Relaxed crystal structures

LaAlN2 (P4/nmm), relaxed in r2SCAN:
{"group": "P4/nmm", "origin": 2, "cell": {"a": 3.787, "c": 7.372}, "sites": [["La", "2c", 0.25, 0.25, 0.8243], ["Al", "2c", 0.25, 0.25, 0.4186], ["N", "2c", 0.25, 0.25, 0.1539], ["N", "2b", 0.75, 0.25, 0.5]]}

SrSnN2 (I-42d), relaxed in r2SCAN:
{"group": "I-42d", "cell": {"a": 5.926, "c": 7.742}, "sites": [["Sn", "4a", 0, 0, 0], ["Sr", "4b", 0, 0, 0.5], ["N", "8d", 0.1833, 0.25, 0.125]]}

ZnHfN2 (P3m1), relaxed in HSEsol:
{"group": "P3m1", "cell": {"a": 3.226, "c": 5.247}, "sites": [["Hf", "1a", 0, 0, 0], ["N", "1b", "1/3", "2/3", 0.1854], ["Zn", "1b", "1/3", "2/3", 0.5515], ["N", "1c", "2/3", "1/3", 0.746]]}
